Relaxed structures: Pm-3m Sr3BiN(110) on Fm-3m SrF2(110)

2 cells of Sr3BiN(110) on 3 of SrF2(110), with [1-10] along [1-1-2]; the film is strained by −4.0% and −4.0% in the plane and +2.1% along its normal. The learned potential PET-MAD placed the film on the substrate, for up to three pairs of terminations. DFT then relaxed up to 6 Å on each side of the interface, with the rest of the substrate held and the rest of the film rigid, and the same atoms of each slab alone.

The interface (12 Bi, 54 F, 12 N and 63 Sr atoms), relaxed in r2SCAN+rVV10:
141
Lattice="4.0827 5.7739 0 -8.1655 5.7739 0 0 0 53.76" pbc="T T F"
F -6.123 4.419 6.915
F -2.04 4.419 6.915
F 2.042 4.419 6.915
F -6.123 7.128 6.922
F -2.04 7.128 6.922
F 2.042 7.128 6.922
Sr 0 0 7.05
Sr -4.083 5.774 7.05
Sr 0 5.774 7.05
Sr -2.042 2.887 8.874
Sr 2.04 2.887 8.874
Sr -2.042 8.661 8.874
F 0.001 1.447 8.962
F -4.082 4.326 8.96
F 0.001 4.326 8.96
F -4.082 7.221 8.962
F 0.001 7.221 8.962
F -4.082 10.1 8.96
Sr -0.001 0 10.999
F -2.041 1.446 10.965
F -2.041 4.326 10.963
F 2.042 4.326 10.963
Sr -4.083 5.774 10.999
Sr -0.001 5.774 10.999
F -6.124 7.22 10.965
F -2.041 7.22 10.965
F -2.041 10.1 10.963
F 0 1.444 13.02
Sr -2.041 2.887 13.02
Sr 2.041 2.887 13.02
F -4.083 4.33 13.02
F 0 4.33 13.02
F -4.083 7.217 13.02
F 0 7.217 13.02
Sr -2.041 8.661 13.02
F -4.083 10.104 13.02
Sr 0 0 15.061
F -2.041 1.444 15.061
F -6.124 4.33 15.061
F -2.041 4.33 15.061
F 2.041 4.33 15.061
Sr -4.083 5.774 15.061
Sr 0 5.774 15.061
F -6.124 7.217 15.061
F -2.041 7.217 15.061
F 0 1.444 17.103
Sr -2.041 2.887 17.103
Sr 2.041 2.887 17.103
F -4.083 4.33 17.103
F 0 4.33 17.103
F -4.083 7.217 17.103
F 0 7.217 17.103
Sr -2.041 8.661 17.103
F -4.083 10.104 17.103
F 2.037 4.355 19.124
Sr -4.077 5.769 19.081
Sr -0.008 5.799 19.131
F -6.142 7.214 19.124
Sr -0.001 0.003 19.187
F -2.041 1.455 19.156
F -2.035 4.33 19.159
F -2.028 7.231 19.164
F -2.047 10.105 19.161
F -4.097 7.285 21.04
Sr 2.009 2.925 21.121
F -4.1 4.325 21.112
F -0.046 1.449 21.23
F -0.005 4.368 21.175
F 0.046 7.248 21.195
Sr -2.015 2.875 21.254
Sr -2.043 8.682 21.274
F -4.068 10.1 21.25
Sr -4.154 5.861 22.902
F -6.147 7.156 23.007
F -2.06 7.043 23.11
F 1.987 4.264 23.213
F -2.077 4.396 23.184
Sr 0.066 5.81 23.151
F -6.029 4.403 23.429
F 2.036 7.2 23.448
Sr -4.119 11.48 23.465
Sr 1.744 2.558 25.098
Sr -2.414 5.183 25.459
N 0.415 0.676 25.925
Sr -1.895 1.808 26.067
Sr -5.954 4.529 26.084
N -3.668 3.576 26.609
Bi -3.841 7.667 26.844
Bi 0.332 4.86 26.854
Sr 3.339 4.801 28.396
Sr -0.728 7.723 28.395
Sr 1.262 1.876 28.505
Sr -2.879 4.737 28.682
N 2.322 3.399 30.25
Bi -1.742 1.924 30.375
Bi -5.885 4.839 30.381
Sr 0.294 4.865 30.361
N -1.75 6.301 30.372
Sr -3.786 7.745 30.364
Sr 1.305 1.963 32.225
Sr -2.777 4.85 32.225
Sr 3.347 4.85 32.225
Sr -0.736 7.737 32.225
N 0.285 0.52 34.106
Sr -1.757 1.963 34.106
N -3.798 3.407 34.106
Sr -5.839 4.85 34.106
Bi 0.285 4.85 34.106
Bi -3.798 7.737 34.106
Sr 1.305 1.963 35.988
Sr -2.777 4.85 35.988
Sr 3.347 4.85 35.988
Sr -0.736 7.737 35.988
Bi -1.757 1.963 37.869
N 2.326 3.407 37.869
Bi -5.839 4.85 37.869
Sr 0.285 4.85 37.869
N -1.757 6.294 37.869
Sr -3.798 7.737 37.869
Sr 1.305 1.963 39.75
Sr -2.777 4.85 39.75
Sr 3.347 4.85 39.75
Sr -0.736 7.737 39.75
N 0.285 0.52 41.632
Sr -1.757 1.963 41.632
N -3.798 3.407 41.632
Sr -5.839 4.85 41.632
Bi 0.285 4.85 41.632
Bi -3.798 7.737 41.632
Sr 3.279 4.758 43.402
Sr -0.804 7.645 43.402
Sr 1.283 1.929 43.617
Sr -2.8 4.816 43.617
Bi -1.804 1.897 45.19
Bi -5.887 4.784 45.19
N 2.456 3.589 45.482
N -1.627 6.476 45.482
Sr 0.126 4.624 45.711
Sr -3.957 7.511 45.711
Sr 3.552 5.141 46.84
Sr -0.531 8.028 46.84

The strained slab of Pm-3m Sr3BiN(110) alone (12 Bi, 12 N and 36 Sr atoms), relaxed in r2SCAN+rVV10:
60
Lattice="4.0827 5.7739 0 -8.1655 5.7739 0 0 0 35.84" pbc="T T F"
Sr 1.53 2.334 7.067
Sr -2.552 5.222 7.066
Sr -1.903 1.811 8.315
Sr -5.984 4.698 8.316
N -3.65 3.667 8.449
N 0.431 0.779 8.45
Bi 0.23 4.825 8.703
Bi -3.853 7.712 8.703
Sr 3.31 4.851 10.307
Sr -0.773 7.737 10.309
Sr 1.241 1.926 10.517
Sr -2.841 4.812 10.517
Bi -1.782 1.981 12.276
N 2.337 3.475 12.263
Bi -5.864 4.867 12.276
Sr 0.288 4.907 12.287
N -1.746 6.362 12.263
Sr -3.795 7.794 12.287
Sr 1.306 2.017 14.148
Sr -2.777 4.904 14.148
Sr 3.347 4.904 14.148
Sr -0.735 7.791 14.148
N 0.285 0.573 16.03
Sr -1.756 2.017 16.03
N -3.798 3.46 16.03
Sr -5.839 4.904 16.03
Bi 0.285 4.904 16.03
Bi -3.798 7.791 16.03
Sr 1.306 2.017 17.911
Sr -2.777 4.904 17.911
Sr 3.347 4.904 17.911
Sr -0.735 7.791 17.911
Bi -1.756 2.017 19.792
N 2.326 3.46 19.792
Bi -5.839 4.904 19.792
Sr 0.285 4.904 19.792
N -1.756 6.347 19.792
Sr -3.798 7.791 19.792
Sr 1.306 2.017 21.673
Sr -2.777 4.904 21.673
Sr 3.347 4.904 21.673
Sr -0.735 7.791 21.673
N 0.285 0.573 23.555
Sr -1.756 2.017 23.555
N -3.798 3.46 23.555
Sr -5.839 4.904 23.555
Bi 0.285 4.904 23.555
Bi -3.798 7.791 23.555
Sr 3.28 4.811 25.325
Sr -0.803 7.698 25.325
Sr 1.283 1.982 25.54
Sr -2.8 4.869 25.54
Bi -1.804 1.951 27.113
Bi -5.886 4.838 27.113
N 2.456 3.643 27.405
N -1.626 6.53 27.405
Sr 0.126 4.678 27.634
Sr -3.956 7.565 27.634
Sr 3.553 5.194 28.763
Sr -0.53 8.081 28.763
